Relaxed structures: P4/mbm Mo3B2(110) on P-3m1 MgO2H2(0001)

2 cells of Mo3B2(110) on 6 of MgO2H2(0001), with [001] along [11-20]; the film is strained by −0.7% and −4.6% in the plane and +2.3% along its normal. The learned potential PET-MAD placed the film on the substrate, for up to three pairs of terminations. DFT then relaxed up to 6 Å on each side of the interface, with the rest of the substrate held and the rest of the film rigid, and the same atoms of each slab alone.

The interface (24 B, 48 H, 24 Mg, 36 Mo and 48 O atoms), relaxed in r2SCAN+rVV10:
180
Lattice="3.1197 0 0 0 16.2106 0 0 0 44.8" pbc="T T F"
H 1.571 0.891 6.677
H 0.011 3.593 6.677
H 1.571 6.295 6.677
H 0.011 8.996 6.677
H 1.571 11.698 6.677
H 0.011 14.4 6.677
O 1.565 0.896 7.632
O 0.005 3.598 7.632
O 1.565 6.3 7.632
O 0.005 9.002 7.632
O 1.565 11.704 7.632
O 0.005 14.405 7.632
Mg 1.564 2.698 8.656
Mg 0.005 5.399 8.656
Mg 1.564 8.101 8.656
Mg 0.005 10.803 8.656
Mg 1.564 13.505 8.656
Mg 0.005 16.206 8.656
O 0.007 1.796 9.702
O 1.567 4.498 9.702
O 0.007 7.2 9.702
O 1.567 9.902 9.702
O 0.007 12.603 9.702
O 1.567 15.305 9.702
H 0.002 1.798 10.661
H 1.562 4.5 10.661
H 0.002 7.202 10.661
H 1.562 9.903 10.661
H 0.002 12.605 10.661
H 1.562 15.307 10.661
H 1.56 0.901 11.282
H 0 3.602 11.282
H 1.56 6.304 11.282
H 0 9.006 11.282
H 1.56 11.708 11.282
H 0 14.409 11.282
O 1.56 0.901 12.247
O 0 3.602 12.247
O 1.56 6.304 12.247
O 0 9.006 12.247
O 1.56 11.708 12.247
O 0 14.409 12.247
Mg 0 0 13.284
Mg 1.56 2.702 13.284
Mg 0 5.404 13.284
Mg 1.56 8.105 13.284
Mg 0 10.807 13.284
Mg 1.56 13.509 13.284
O 0 1.801 14.322
O 1.56 4.503 14.322
O 0 7.205 14.322
O 1.56 9.906 14.322
O 0 12.608 14.322
O 1.56 15.31 14.322
H 0 1.801 15.287
H 1.56 4.503 15.287
H 0 7.205 15.287
H 1.56 9.906 15.287
H 0 12.608 15.287
H 1.56 15.31 15.287
H 1.56 0.901 15.856
H 0 3.602 15.856
H 1.56 6.304 15.856
H 0 9.006 15.856
H 1.56 11.708 15.856
H 0 14.409 15.856
O 1.56 0.901 16.82
O 0 3.602 16.82
O 1.56 6.304 16.82
O 0 9.006 16.82
O 1.56 11.708 16.82
O 0 14.409 16.82
Mg 0 0 17.858
Mg 1.56 2.702 17.858
Mg 0 5.404 17.858
Mg 1.56 8.105 17.858
Mg 0 10.807 17.858
Mg 1.56 13.509 17.858
O 0 1.801 18.896
O 1.56 4.503 18.896
O 0 7.205 18.896
O 1.56 9.906 18.896
O 0 12.608 18.896
O 1.56 15.31 18.896
H 3.106 1.808 19.857
H 1.573 4.498 19.857
H 0.007 7.205 19.857
H 1.573 9.913 19.857
H 3.106 12.603 19.857
H 1.551 15.31 19.857
H 1.533 0.928 20.464
H 0.021 3.61 20.488
H 1.58 6.27 20.469
H 0.025 9.035 20.464
H 1.537 11.716 20.488
H 3.097 14.374 20.469
O 1.533 0.917 21.425
O 0.006 3.602 21.448
O 1.584 6.287 21.429
O 0.025 9.024 21.425
O 1.552 11.708 21.449
O 3.094 14.392 21.43
Mg 3.088 0.005 22.454
Mg 1.556 2.702 22.487
Mg 0.019 5.397 22.491
Mg 1.59 8.111 22.454
Mg 0.002 10.807 22.487
Mg 1.539 13.502 22.492
O 0.031 7.21 23.446
O 1.527 15.315 23.447
O 0.002 1.797 23.529
O 1.574 4.498 23.544
O 1.556 9.903 23.529
O 3.104 12.604 23.545
H 0.149 7.228 24.397
H 1.405 15.333 24.398
H 2.96 1.907 24.471
H 1.736 4.367 24.483
H 1.715 10.012 24.471
H 2.939 12.473 24.483
B 2.321 7.194 26.212
B 2.354 15.299 26.212
Mo 0.786 0.514 26.898
Mo 0.77 5.768 26.897
Mo 0.769 8.619 26.898
Mo 0.785 13.873 26.896
B 2.34 2.267 26.97
B 2.336 4.015 26.971
B 2.335 10.372 26.97
B 2.34 12.12 26.971
B 2.332 7.193 27.946
B 2.343 15.299 27.946
Mo 0.778 3.141 28.419
Mo 0.778 11.246 28.419
Mo 2.34 1.122 29.071
Mo 2.335 5.16 29.07
Mo 2.335 9.227 29.071
Mo 2.34 13.265 29.07
Mo 0.775 7.193 29.738
Mo 0.78 15.299 29.738
B 2.337 3.141 30.276
B 2.337 11.246 30.276
B 2.337 6.287 31.239
B 2.337 8.1 31.239
B 2.339 14.392 31.238
B 2.338 16.206 31.239
Mo 0.778 1.722 31.253
Mo 0.777 4.559 31.253
Mo 0.777 9.828 31.253
Mo 0.778 12.665 31.253
B 2.338 3.141 32.239
B 2.338 11.246 32.239
Mo 0.778 7.194 32.753
Mo 0.778 15.299 32.753
Mo 2.335 1.115 33.414
Mo 2.337 5.165 33.413
Mo 2.335 9.22 33.414
Mo 2.337 13.271 33.413
Mo 0.777 3.14 34.052
Mo 0.777 11.246 34.052
B 2.338 7.193 34.625
B 2.338 15.298 34.625
Mo 0.779 0.52 35.586
B 2.338 2.238 35.571
B 2.338 4.044 35.57
Mo 0.779 5.765 35.587
Mo 0.779 8.625 35.586
B 2.338 10.344 35.571
B 2.338 12.15 35.57
Mo 0.779 13.87 35.587
B 2.338 7.194 36.527
B 2.338 15.299 36.527
Mo 0.777 3.141 36.961
Mo 0.777 11.246 36.961
Mo 2.339 1.138 37.752
Mo 2.339 5.144 37.754
Mo 2.339 9.243 37.752
Mo 2.339 13.25 37.754
Mo 0.779 7.193 38.147
Mo 0.779 15.298 38.147

The strained slab of P4/mbm Mo3B2(110) alone (24 B and 36 Mo atoms), relaxed in r2SCAN+rVV10:
60
Lattice="3.1197 0 0 0 16.2106 0 0 0 25.6" pbc="T T F"
B 2.338 7.192 6.811
B 2.338 15.297 6.811
Mo 0.778 0.507 7.529
Mo 0.778 5.772 7.529
Mo 0.778 8.612 7.529
Mo 0.778 13.878 7.529
B 2.338 2.265 7.596
B 2.338 4.014 7.597
B 2.338 10.371 7.596
B 2.338 12.119 7.597
B 2.338 7.192 8.555
B 2.338 15.298 8.555
Mo 0.778 3.14 9.037
Mo 0.778 11.245 9.037
Mo 2.338 1.12 9.697
Mo 2.338 5.159 9.697
Mo 2.338 9.225 9.696
Mo 2.338 13.265 9.697
Mo 0.778 7.192 10.348
Mo 0.778 15.297 10.348
B 2.338 3.139 10.902
B 2.338 11.245 10.902
Mo 0.778 1.722 11.877
Mo 0.778 4.558 11.877
B 2.338 6.288 11.86
B 2.338 8.097 11.86
Mo 0.778 9.827 11.877
Mo 0.778 12.663 11.877
B 2.338 14.393 11.86
B 2.338 16.202 11.86
B 2.339 3.139 12.864
B 2.339 11.245 12.864
Mo 0.779 7.193 13.378
Mo 0.779 15.298 13.378
Mo 2.336 1.114 14.039
Mo 2.337 5.164 14.038
Mo 2.336 9.219 14.039
Mo 2.337 13.27 14.038
Mo 0.778 3.139 14.677
Mo 0.778 11.244 14.677
B 2.339 7.192 15.25
B 2.339 15.297 15.25
Mo 0.78 0.519 16.211
B 2.338 2.237 16.195
B 2.338 4.043 16.195
Mo 0.78 5.763 16.212
Mo 0.78 8.624 16.211
B 2.338 10.342 16.195
B 2.338 12.148 16.195
Mo 0.78 13.869 16.212
B 2.338 7.193 17.152
B 2.338 15.298 17.152
Mo 0.778 3.14 17.586
Mo 0.778 11.245 17.586
Mo 2.34 1.137 18.377
Mo 2.339 5.143 18.379
Mo 2.34 9.242 18.377
Mo 2.339 13.248 18.379
Mo 0.779 7.192 18.772
Mo 0.779 15.297 18.772

The interface (24 B, 48 H, 24 Mg, 36 Mo and 48 O atoms), relaxed in r2SCAN+rVV10:
180
Lattice="3.1197 0 0 0 16.2106 0 0 0 44.8" pbc="T T F"
H 1.571 0.891 6.707
H 0.011 3.593 6.707
H 1.571 6.295 6.707
H 0.011 8.996 6.707
H 1.571 11.698 6.707
H 0.011 14.4 6.707
O 1.565 0.896 7.662
O 0.005 3.598 7.662
O 1.565 6.3 7.662
O 0.005 9.002 7.662
O 1.565 11.704 7.662
O 0.005 14.405 7.662
Mg 1.564 2.698 8.686
Mg 0.005 5.399 8.686
Mg 1.564 8.101 8.686
Mg 0.005 10.803 8.686
Mg 1.564 13.505 8.686
Mg 0.005 16.206 8.686
O 0.007 1.796 9.732
O 1.567 4.498 9.732
O 0.007 7.2 9.732
O 1.567 9.902 9.732
O 0.007 12.603 9.732
O 1.567 15.305 9.732
H 0.002 1.798 10.691
H 1.562 4.5 10.691
H 0.002 7.202 10.691
H 1.562 9.903 10.691
H 0.002 12.605 10.691
H 1.562 15.307 10.691
H 1.56 0.901 11.312
H 0 3.602 11.312
H 1.56 6.304 11.312
H 0 9.006 11.312
H 1.56 11.708 11.312
H 0 14.409 11.312
O 1.56 0.901 12.277
O 0 3.602 12.277
O 1.56 6.304 12.277
O 0 9.006 12.277
O 1.56 11.708 12.277
O 0 14.409 12.277
Mg 0 0 13.315
Mg 1.56 2.702 13.315
Mg 0 5.404 13.315
Mg 1.56 8.105 13.315
Mg 0 10.807 13.315
Mg 1.56 13.509 13.315
O 0 1.801 14.353
O 1.56 4.503 14.353
O 0 7.205 14.353
O 1.56 9.906 14.353
O 0 12.608 14.353
O 1.56 15.31 14.353
H 0 1.801 15.317
H 1.56 4.503 15.317
H 0 7.205 15.317
H 1.56 9.906 15.317
H 0 12.608 15.317
H 1.56 15.31 15.317
H 1.56 0.901 15.886
H 0 3.602 15.886
H 1.56 6.304 15.886
H 0 9.006 15.886
H 1.56 11.708 15.886
H 0 14.409 15.886
O 1.56 0.901 16.851
O 0 3.602 16.851
O 1.56 6.304 16.851
O 0 9.006 16.851
O 1.56 11.708 16.851
O 0 14.409 16.851
Mg 0 0 17.888
Mg 1.56 2.702 17.888
Mg 0 5.404 17.888
Mg 1.56 8.105 17.888
Mg 0 10.807 17.888
Mg 1.56 13.509 17.888
O 0 1.801 18.926
O 1.56 4.503 18.926
O 0 7.205 18.926
O 1.56 9.906 18.926
O 0 12.608 18.926
O 1.56 15.31 18.926
H 0.004 1.795 19.887
H 1.491 4.478 19.884
H 0.043 7.239 19.886
H 1.553 9.906 19.888
H 0.066 12.586 19.884
H 1.519 15.34 19.886
H 1.541 0.969 20.43
H 0.015 9.075 20.42
H 1.632 6.23 20.478
H 3.054 14.335 20.488
H 3.001 3.618 20.623
H 1.67 11.737 20.609
O 1.512 0.931 21.39
O 1.585 6.276 21.438
O 0.048 9.034 21.38
O 3.103 14.38 21.447
O 3.044 3.629 21.583
O 1.632 11.735 21.569
Mg 3.068 0.014 22.431
Mg 1.613 8.123 22.424
Mg 0.017 5.463 22.503
Mg 1.558 13.56 22.518
Mg 1.473 2.659 22.587
Mg 0.083 10.767 22.569
O 0.04 7.239 23.435
O 1.521 15.343 23.445
O 3.042 1.754 23.531
O 1.634 9.864 23.516
O 0.181 12.578 23.738
O 1.354 4.47 23.75
H 2.136 4.292 24.34
H 2.547 12.343 24.346
H 0.097 1.48 24.447
H 0.255 7.368 24.373
H 1.458 9.601 24.435
H 1.302 15.477 24.382
Mo 0.822 4.664 26.066
Mo 0.734 12.767 26.066
Mo 2.371 2.61 26.57
Mo 2.353 6.724 26.569
Mo 2.307 10.717 26.57
Mo 2.325 14.832 26.569
Mo 0.783 0.614 27.405
Mo 0.775 8.719 27.405
B 2.357 4.671 27.754
B 2.319 12.776 27.753
Mo 0.785 3.248 28.734
Mo 0.784 6.089 28.739
Mo 0.773 11.353 28.735
Mo 0.773 14.194 28.738
B 2.341 1.533 28.79
B 2.336 7.804 28.79
B 2.337 9.637 28.79
B 2.342 15.909 28.79
B 2.345 4.669 29.718
B 2.333 12.774 29.717
Mo 0.781 0.616 30.304
Mo 0.776 8.722 30.305
Mo 2.342 2.652 30.934
Mo 2.34 6.687 30.936
Mo 2.336 10.757 30.935
Mo 2.337 14.792 30.935
Mo 0.779 4.669 31.612
Mo 0.779 12.774 31.612
B 2.339 0.616 32.125
B 2.339 8.722 32.125
Mo 0.779 2.014 33.112
B 2.339 3.756 33.111
B 2.339 5.582 33.112
Mo 0.779 7.324 33.111
Mo 0.779 10.12 33.112
B 2.339 11.861 33.111
B 2.339 13.687 33.112
Mo 0.779 15.429 33.111
B 2.339 0.615 34.079
B 2.339 8.72 34.079
Mo 0.778 4.669 34.629
Mo 0.778 12.774 34.629
Mo 2.337 2.647 35.275
Mo 2.337 6.688 35.277
Mo 2.337 10.752 35.275
Mo 2.337 14.794 35.277
Mo 0.779 0.614 35.946
Mo 0.779 8.719 35.946
B 2.338 4.667 36.43
B 2.338 12.773 36.43
B 2.337 1.488 37.339
B 2.337 7.85 37.343
B 2.337 9.593 37.339
B 2.337 15.955 37.343
Mo 0.778 3.24 37.441
Mo 0.777 6.096 37.446
Mo 0.778 11.345 37.441
Mo 0.777 14.201 37.446
B 2.337 4.667 38.165
B 2.337 12.772 38.165

The strained slab of P4/mbm Mo3B2(110) alone (24 B and 36 Mo atoms), relaxed in r2SCAN+rVV10:
60
Lattice="3.1197 0 0 0 16.2106 0 0 0 25.6" pbc="T T F"
Mo 0.781 4.674 6.825
Mo 0.781 12.779 6.825
Mo 2.341 2.614 7.13
Mo 2.341 6.734 7.13
Mo 2.341 10.72 7.13
Mo 2.341 14.839 7.13
Mo 0.781 0.622 8.007
Mo 0.781 8.727 8.007
B 2.341 4.674 8.437
B 2.341 12.78 8.437
Mo 0.781 3.244 9.347
Mo 0.781 6.104 9.347
Mo 0.781 11.349 9.347
Mo 0.781 14.21 9.347
B 2.341 1.534 9.384
B 2.341 7.815 9.384
B 2.341 9.639 9.384
B 2.341 15.92 9.384
B 2.341 4.674 10.315
B 2.341 12.78 10.315
Mo 0.781 0.622 10.905
Mo 0.781 8.727 10.905
Mo 2.341 2.651 11.553
Mo 2.341 6.698 11.553
Mo 2.341 10.756 11.553
Mo 2.341 14.803 11.553
Mo 0.781 4.674 12.22
Mo 0.781 12.78 12.22
B 2.341 0.622 12.733
B 2.341 8.727 12.733
Mo 0.782 2.02 13.72
B 2.341 3.762 13.719
B 2.341 5.588 13.72
Mo 0.781 7.329 13.72
Mo 0.782 10.125 13.72
B 2.341 11.867 13.719
B 2.341 13.693 13.72
Mo 0.781 15.434 13.72
B 2.341 0.62 14.687
B 2.341 8.726 14.687
Mo 0.781 4.674 15.237
Mo 0.781 12.78 15.237
Mo 2.34 2.652 15.883
Mo 2.34 6.694 15.885
Mo 2.34 10.757 15.883
Mo 2.34 14.799 15.885
Mo 0.781 0.619 16.554
Mo 0.781 8.725 16.554
B 2.341 4.673 17.038
B 2.341 12.778 17.038
B 2.339 1.493 17.948
B 2.339 9.598 17.948
Mo 0.781 3.246 18.049
B 2.339 7.855 17.951
Mo 0.781 11.351 18.049
B 2.339 15.96 17.951
Mo 0.78 6.101 18.054
Mo 0.78 14.207 18.054
B 2.34 4.672 18.774
B 2.34 12.777 18.774

The interface (24 B, 48 H, 24 Mg, 36 Mo and 48 O atoms), relaxed in r2SCAN+rVV10:
180
Lattice="3.1197 0 0 0 16.2106 0 0 0 44.8" pbc="T T F"
H 1.571 0.891 6.973
H 0.011 3.593 6.973
H 1.571 6.295 6.973
H 0.011 8.996 6.973
H 1.571 11.698 6.973
H 0.011 14.4 6.973
O 1.565 0.896 7.928
O 0.005 3.598 7.928
O 1.565 6.3 7.928
O 0.005 9.002 7.928
O 1.565 11.704 7.928
O 0.005 14.405 7.928
Mg 1.564 2.698 8.951
Mg 0.005 5.399 8.951
Mg 1.564 8.101 8.951
Mg 0.005 10.803 8.951
Mg 1.564 13.505 8.951
Mg 0.005 16.206 8.951
O 0.007 1.796 9.998
O 1.567 4.498 9.998
O 0.007 7.2 9.998
O 1.567 9.902 9.998
O 0.007 12.603 9.998
O 1.567 15.305 9.998
H 0.002 1.798 10.957
H 1.562 4.5 10.957
H 0.002 7.202 10.957
H 1.562 9.903 10.957
H 0.002 12.605 10.957
H 1.562 15.307 10.957
H 1.56 0.901 11.578
H 0 3.602 11.578
H 1.56 6.304 11.578
H 0 9.006 11.578
H 1.56 11.708 11.578
H 0 14.409 11.578
O 1.56 0.901 12.542
O 0 3.602 12.542
O 1.56 6.304 12.542
O 0 9.006 12.542
O 1.56 11.708 12.542
O 0 14.409 12.542
Mg 0 0 13.58
Mg 1.56 2.702 13.58
Mg 0 5.404 13.58
Mg 1.56 8.105 13.58
Mg 0 10.807 13.58
Mg 1.56 13.509 13.58
O 0 1.801 14.618
O 1.56 4.503 14.618
O 0 7.205 14.618
O 1.56 9.906 14.618
O 0 12.608 14.618
O 1.56 15.31 14.618
H 0 1.801 15.583
H 1.56 4.503 15.583
H 0 7.205 15.583
H 1.56 9.906 15.583
H 0 12.608 15.583
H 1.56 15.31 15.583
H 1.56 0.901 16.151
H 0 3.602 16.151
H 1.56 6.304 16.151
H 0 9.006 16.151
H 1.56 11.708 16.151
H 0 14.409 16.151
O 1.56 0.901 17.116
O 0 3.602 17.116
O 1.56 6.304 17.116
O 0 9.006 17.116
O 1.56 11.708 17.116
O 0 14.409 17.116
Mg 0 0 18.154
Mg 1.56 2.702 18.154
Mg 0 5.404 18.154
Mg 1.56 8.105 18.154
Mg 0 10.807 18.154
Mg 1.56 13.509 18.154
O 0 1.801 19.192
O 1.56 4.503 19.192
O 0 7.205 19.192
O 1.56 9.906 19.192
O 0 12.608 19.192
O 1.56 15.31 19.192
H 3.054 1.867 20.149
H 3.032 7.152 20.146
H 1.624 9.972 20.149
H 1.646 15.257 20.146
H 1.592 4.466 20.152
H 3.087 12.571 20.152
H 1.411 0.791 20.716
H 3.105 3.702 20.717
H 0.148 8.897 20.717
H 1.574 11.809 20.717
H 1.387 6.258 20.989
H 0.172 14.364 20.988
O 1.429 0.847 21.677
O 3.016 3.634 21.671
O 0.13 8.953 21.678
O 1.662 11.741 21.67
O 1.46 6.331 21.945
O 0.099 14.437 21.944
Mg 2.958 0.067 22.703
Mg 1.455 2.705 22.715
Mg 1.721 8.172 22.703
Mg 0.104 10.812 22.714
Mg 3.004 5.34 22.978
Mg 1.674 13.446 22.977
O 3.022 1.775 23.674
O 1.657 9.881 23.673
O 1.449 4.41 23.812
O 0.11 12.516 23.812
O 2.679 7.103 24.245
O 1.999 15.209 24.245
H 3.057 1.872 24.642
H 0.373 7.525 24.594
H 1.621 9.978 24.642
H 1.185 15.633 24.593
H 1.408 4.155 24.756
H 0.151 12.261 24.756
B 0.779 2.944 26.356
B 0.778 11.05 26.356
Mo 2.363 7.01 26.51
Mo 2.314 15.115 26.51
Mo 0.769 0.917 27.073
Mo 0.788 4.977 27.078
Mo 0.788 9.022 27.073
Mo 0.769 13.083 27.078
Mo 2.339 2.949 27.97
Mo 2.338 11.054 27.97
B 0.787 7.004 28.291
B 0.771 15.109 28.291
Mo 2.336 0.319 29.291
Mo 2.342 5.585 29.286
Mo 2.341 8.424 29.291
Mo 2.335 13.69 29.286
B 0.778 2.017 29.369
B 0.78 3.885 29.366
B 0.779 10.122 29.369
B 0.777 11.991 29.366
B 0.781 7.004 30.27
B 0.776 15.109 30.27
Mo 2.338 2.952 30.824
Mo 2.338 11.058 30.824
Mo 0.778 0.912 31.505
Mo 0.779 4.991 31.505
Mo 0.779 9.018 31.505
Mo 0.778 13.097 31.505
Mo 2.338 7.004 32.173
Mo 2.338 15.109 32.173
B 0.778 2.951 32.686
B 0.778 11.057 32.686
Mo 2.339 1.552 33.643
Mo 2.339 4.355 33.644
Mo 2.339 9.657 33.643
Mo 2.339 12.46 33.644
B 0.778 6.095 33.666
B 0.778 7.916 33.666
B 0.778 14.2 33.666
B 0.778 16.021 33.666
B 0.779 2.951 34.634
B 0.779 11.057 34.634
Mo 2.338 7.006 35.154
Mo 2.338 15.111 35.154
Mo 0.777 0.905 35.836
Mo 0.776 5 35.833
Mo 0.777 9.01 35.836
Mo 0.776 13.105 35.833
Mo 2.338 2.953 36.486
Mo 2.338 11.058 36.486
B 0.776 7.002 37.107
B 0.776 15.108 37.107
Mo 2.338 0.376 37.861
B 0.777 2.055 37.902
B 0.777 3.852 37.903
Mo 2.336 5.529 37.858
Mo 2.338 8.482 37.861
B 0.777 10.161 37.902
B 0.777 11.957 37.903
Mo 2.336 13.634 37.858

The strained slab of P4/mbm Mo3B2(110) alone (24 B and 36 Mo atoms), relaxed in r2SCAN+rVV10:
60
Lattice="3.1197 0 0 0 16.2106 0 0 0 25.6" pbc="T T F"
B 0.778 2.939 6.969
B 0.778 11.044 6.969
Mo 2.339 6.992 7.432
Mo 2.339 15.097 7.432
Mo 0.779 0.916 7.704
Mo 0.779 4.962 7.704
Mo 0.779 9.021 7.704
Mo 0.779 13.067 7.704
Mo 2.339 2.939 8.611
Mo 2.339 11.044 8.611
B 0.779 6.991 9.064
B 0.779 15.097 9.063
Mo 2.339 0.32 9.976
B 0.779 2.014 10.021
B 0.779 3.863 10.02
Mo 2.339 5.558 9.976
Mo 2.339 8.425 9.976
B 0.779 10.12 10.021
B 0.779 11.969 10.02
Mo 2.339 13.663 9.976
B 0.779 6.992 10.943
B 0.779 15.097 10.943
Mo 2.339 2.939 11.493
Mo 2.339 11.044 11.493
Mo 0.779 0.907 12.188
Mo 0.779 4.971 12.188
Mo 0.779 9.012 12.188
Mo 0.779 13.076 12.188
Mo 2.338 6.991 12.853
Mo 2.338 15.097 12.853
B 0.778 2.939 13.367
B 0.778 11.044 13.367
Mo 2.339 1.539 14.324
Mo 2.339 4.342 14.325
B 0.779 6.082 14.346
B 0.779 7.903 14.347
Mo 2.339 9.645 14.324
Mo 2.339 12.447 14.325
B 0.779 14.187 14.346
B 0.779 16.008 14.347
B 0.779 2.939 15.315
B 0.779 11.044 15.315
Mo 2.338 6.993 15.835
Mo 2.338 15.098 15.835
Mo 0.777 0.892 16.517
Mo 0.777 4.987 16.514
Mo 0.777 8.997 16.517
Mo 0.777 13.092 16.514
Mo 2.338 2.94 17.166
Mo 2.338 11.046 17.166
B 0.777 6.989 17.788
B 0.777 15.095 17.788
Mo 2.338 0.363 18.541
Mo 2.336 5.516 18.539
Mo 2.338 8.469 18.541
Mo 2.336 13.621 18.539
B 0.777 2.043 18.583
B 0.777 3.839 18.584
B 0.777 10.148 18.583
B 0.777 11.944 18.584
